Relaxed structures: P-3m1 SnSe2(0001) on R-3m SnSb2Te4(0001)

4 cells of SnSe2(0001) on 3 of SnSb2Te4(0001), with [2-1-10] along [10-10]; the film is strained by −2.1% and −2.1% in the plane and +2.7% along its normal. The learned potential PET-MAD placed the film on the substrate, for up to three pairs of terminations. DFT then relaxed up to 6 Å on each side of the interface, with the rest of the substrate held and the rest of the film rigid, and the same atoms of each slab alone.

The interface (12 Sb, 32 Se, 22 Sn and 24 Te atoms), relaxed in r2SCAN+rVV10:
90
Lattice="0 7.5049 0 -6.4994 -3.7524 0 0 0 64" pbc="T T F"
Te -4.331 -2.498 6.687
Te -6.498 1.255 6.687
Te -2.165 1.255 6.687
Sb -6.495 -3.746 8.352
Sb -4.329 0.007 8.352
Sb -2.162 3.759 8.352
Te -2.168 -1.249 10.335
Te -4.335 2.504 10.335
Te -0.002 2.504 10.335
Sn -4.333 -2.502 12.208
Sn -2.167 1.251 12.208
Sn 0 5.003 12.208
Te -4.333 0 14.089
Te 0 0 14.089
Te -2.167 3.752 14.089
Sb -2.167 -1.251 16.064
Sb -4.333 2.502 16.064
Sb 0 2.502 16.064
Te -4.333 -2.502 17.722
Te -2.167 1.251 17.722
Te 0 5.003 17.722
Te -4.333 0 20.798
Te 0 0 20.798
Te -2.167 3.752 20.798
Sb -2.167 -1.251 22.456
Sb -4.333 2.502 22.456
Sb 0 2.502 22.456
Te -4.333 -2.502 24.431
Te -2.167 1.251 24.431
Te 0 5.003 24.431
Sn -4.333 0 26.312
Sn 0 0 26.312
Sn -2.167 3.752 26.312
Te -6.486 -1.242 28.187
Te -4.351 2.513 28.184
Te -2.167 6.238 28.189
Sb -2.173 1.255 30.148
Sb -4.334 -2.498 30.166
Sb -0.005 5.002 30.174
Te -4.298 0.022 31.815
Te -0.047 0.024 31.803
Te -2.166 3.715 31.818
Se -5.579 -0.492 35.212
Se -2.292 1.391 35.193
Se -5.517 3.249 35.219
Se -2.292 5.174 35.209
Sn -3.385 -0.478 36.804
Sn -0.131 1.385 36.812
Sn -3.369 3.27 36.812
Sn -0.13 5.146 36.829
Se -4.462 -2.358 38.406
Se -1.214 -0.477 38.413
Se -4.456 1.384 38.413
Se -1.221 3.266 38.416
Se -5.551 -0.471 41.517
Se -2.301 1.406 41.517
Se -5.551 3.282 41.517
Se -2.301 5.158 41.517
Sn -3.385 -0.471 43.122
Sn -0.136 1.405 43.122
Sn -3.385 3.281 43.122
Sn -0.136 5.158 43.122
Se -4.468 -2.347 44.724
Se -1.218 -0.471 44.724
Se -4.468 1.405 44.724
Se -1.218 3.281 44.724
Se -5.551 -0.471 47.904
Se -2.301 1.406 47.904
Se -5.551 3.282 47.904
Se -2.301 5.158 47.904
Sn -3.385 -0.471 49.508
Sn -0.136 1.405 49.508
Sn -3.385 3.281 49.508
Sn -0.136 5.158 49.508
Se -4.468 -2.347 51.111
Se -1.218 -0.471 51.111
Se -4.468 1.405 51.111
Se -1.218 3.281 51.111
Se -5.547 -0.474 54.179
Se -2.297 1.402 54.179
Se -5.547 3.278 54.179
Se -2.297 5.154 54.179
Sn -3.379 -0.475 55.78
Sn -0.13 1.402 55.78
Sn -3.379 3.278 55.78
Sn -0.13 5.154 55.78
Se -4.463 -2.35 57.373
Se -1.214 -0.473 57.373
Se -4.463 1.403 57.373
Se -1.214 3.279 57.373

The strained slab of P-3m1 SnSe2(0001) alone (32 Se and 16 Sn atoms), relaxed in r2SCAN+rVV10:
48
Lattice="0 7.5049 0 -6.4994 -3.7524 0 0 0 35.84" pbc="T T F"
Se -5.554 -0.475 6.859
Se -2.304 1.402 6.859
Se -5.555 3.278 6.858
Se -2.305 5.154 6.859
Sn -3.386 -0.474 8.454
Sn -0.137 1.402 8.454
Sn -3.386 3.278 8.453
Sn -0.137 5.154 8.454
Se -4.472 -2.354 10.055
Se -1.222 -0.477 10.054
Se -4.472 1.399 10.053
Se -1.223 3.276 10.053
Se -5.567 -0.487 13.126
Se -2.317 1.389 13.126
Se -5.567 3.266 13.126
Se -2.317 5.142 13.126
Sn -3.401 -0.487 14.73
Sn -0.151 1.389 14.73
Sn -3.401 3.265 14.73
Sn -0.151 5.142 14.73
Se -4.484 -2.363 16.332
Se -1.234 -0.487 16.332
Se -4.484 1.389 16.332
Se -1.234 3.265 16.332
Se -5.567 -0.487 19.512
Se -2.317 1.389 19.512
Se -5.567 3.266 19.512
Se -2.317 5.142 19.512
Sn -3.401 -0.487 21.117
Sn -0.151 1.389 21.117
Sn -3.401 3.265 21.117
Sn -0.151 5.142 21.117
Se -4.484 -2.363 22.719
Se -1.234 -0.487 22.719
Se -4.484 1.389 22.719
Se -1.234 3.265 22.719
Se -5.563 -0.49 25.787
Se -2.313 1.386 25.787
Se -5.563 3.262 25.787
Se -2.313 5.138 25.787
Sn -3.395 -0.491 27.388
Sn -0.146 1.386 27.388
Sn -3.395 3.262 27.388
Sn -0.146 5.138 27.388
Se -4.479 -2.366 28.982
Se -1.23 -0.49 28.982
Se -4.479 1.387 28.982
Se -1.23 3.263 28.982
